Relaxed structures from a DFT study of the aqueous cleavage of the Si-O bond of Si(OPO(OH)2)(OSiH3)2-OSiH3 (a cluster model of SiO2) by acid hydrolysis with H3O⁺; 3 further explicit waters

They can include metastable forms and fragments. Learned potentials proposed many of the starting structures.

The reactants' complex (20 H, 11 O, 1 P and 4 Si atoms, charge +1, singlet), relaxed in B3LYP-D4 in a continuum of water:
36
pbc="F F F"
O 2.121 2.413 1.066
P 0.823 1.872 0.419
O 0.768 1.923 -1.071
O -0.288 2.711 1.13
O 0.686 0.385 0.93
Si 0.062 -1.051 0.408
O -1.534 -1.001 0.494
Si -3.01 -1.39 1.117
O 0.468 -1.281 -1.143
Si 1.795 -1.182 -2.147
O 0.69 -2.181 1.36
Si 1.753 -2.544 2.575
O 4.168 0.891 0.993
O -1.515 1.734 -2.201
O -2.691 2.573 0.01
O -1.882 -0.729 -2.764
H -0.562 1.789 -1.822
H -1.207 2.671 0.725
H -3.737 -0.128 1.387
H -3.746 -2.196 0.117
H -2.834 -2.16 2.37
H 2.158 -2.556 -2.557
H 1.414 -0.379 -3.327
H 2.918 -0.555 -1.416
H 2.96 -1.694 2.442
H 1.101 -2.296 3.88
H 2.113 -3.972 2.441
H 4.021 0.123 1.571
H 2.949 1.799 1.027
H 4.259 0.514 0.102
H -2.099 2.013 -1.433
H -1.711 0.745 -2.423
H -3.156 3.424 -0.052
H -3.302 1.974 0.472
H -2.738 -1.081 -2.469
H -1.213 -1.173 -2.208

The products' complex (20 H, 11 O, 1 P and 4 Si atoms, charge +1, singlet), relaxed in B3LYP-D4 in a continuum of water:
36
pbc="F F F"
O -1.401 -1.775 -2.07
P -0.881 -2.058 -0.7
O 0.633 -2.451 -0.661
O -1.641 -3.221 -0.018
O -1.054 -0.785 0.204
Si -0.412 0.152 1.392
O 1.186 0.15 1.328
Si 2.703 -0.383 1.688
O -0.961 1.648 1.192
Si -2.237 2.637 0.828
O 0.757 1.351 -1.746
Si 1.356 2.815 -1.221
O -1.568 -3.26 2.521
O 2.186 -0.9 -2.092
O -1.413 0.618 -2.811
O -0.977 -0.544 2.761
H 1.252 -1.883 -1.221
H -1.617 -3.271 1.019
H 3.3 0.53 2.69
H 3.508 -0.366 0.447
H 2.631 -1.758 2.233
H -2.602 2.454 -0.596
H -1.809 4.03 1.076
H -3.388 2.288 1.692
H 2.254 3.399 -2.247
H 2.103 2.65 0.045
H 0.175 3.683 -1.032
H -0.552 0.994 -2.375
H -2.433 -3.483 2.899
H -1.409 -2.318 2.761
H 2.229 -1.149 -3.031
H 3.108 -0.876 -1.785
H -2.174 1.085 -2.42
H -1.462 -0.389 -2.522
H 1.354 0.563 -1.856
H -0.744 -0.18 3.629

An intermediate (20 H, 11 O, 1 P and 4 Si atoms, charge +1, singlet), relaxed in B3LYP-D4 in a continuum of water:
36
pbc="F F F"
O 1.47 2.446 0.085
P 2.24 1.219 -0.252
O 3.688 1.206 0.388
O 2.411 1.174 -1.828
O 1.684 -0.123 0.234
Si 0.087 -0.942 0.124
O 0.792 -2.391 -0.147
Si 2.335 -2.915 -0.441
O -0.451 0.019 -1.072
Si -0.821 0.261 -2.653
O -0.309 -0.528 1.674
Si 0.615 -0.337 3.048
O -3.764 -0.342 -0.178
O -0.97 3.115 0.153
O -1.604 -1.88 -0.018
O -2.33 1.433 1.356
H 4.213 2.012 0.241
H 2.868 0.386 -2.174
H 2.925 -2.178 -1.584
H 3.185 -2.749 0.76
H 2.23 -4.353 -0.779
H -0.77 1.717 -2.915
H 0.147 -0.452 -3.519
H -2.19 -0.242 -2.925
H 1.646 -1.398 3.107
H -0.313 -0.457 4.193
H 1.253 0.998 3.058
H -2.953 0.941 0.769
H -4.578 -0.694 0.219
H -3.991 -0.147 -1.102
H 0.008 2.795 0.099
H -1.296 3.234 -0.757
H -2.445 -1.333 -0.046
H -1.748 -2.61 0.606
H -1.687 0.745 1.631
H -1.579 2.372 0.644

An intermediate (20 H, 11 O, 1 P and 4 Si atoms, charge +1, singlet), relaxed in B3LYP-D4 in a continuum of water:
36
pbc="F F F"
O -2.634 1.42 1.918
P -2.003 0.131 1.555
O -1.022 -0.315 2.694
O -3.055 -1 1.298
O -1.18 0.233 0.226
Si 0.325 0.096 -0.463
O 0.442 -0.081 -2.073
Si 0.807 -1.159 -3.278
O 1.615 0.106 0.522
Si 2.603 1.133 1.36
O 0.341 1.927 -0.704
Si 0.839 2.73 -2.118
O 0.248 -1.776 -0.252
O 0.494 -2.457 2.305
O -2.215 -2.739 -0.516
O -0.908 3.297 0.926
H -2.65 -2.628 -1.378
H -2.785 -1.705 0.632
H 2.113 -1.798 -3.001
H 0.872 -0.38 -4.534
H -0.255 -2.186 -3.366
H 1.793 1.988 2.259
H 3.528 0.293 2.151
H 3.367 1.981 0.416
H 2.17 2.219 -2.496
H 0.907 4.152 -1.721
H -0.151 2.538 -3.194
H -0.194 2.525 0.032
H 0.47 -2.094 0.67
H -0.641 -2.191 -0.458
H 1.358 -2.396 2.746
H 0.135 -3.328 2.542
H -0.507 -1.17 2.595
H -2.313 -3.68 -0.293
H -0.323 3.594 1.643
H -1.592 2.719 1.356
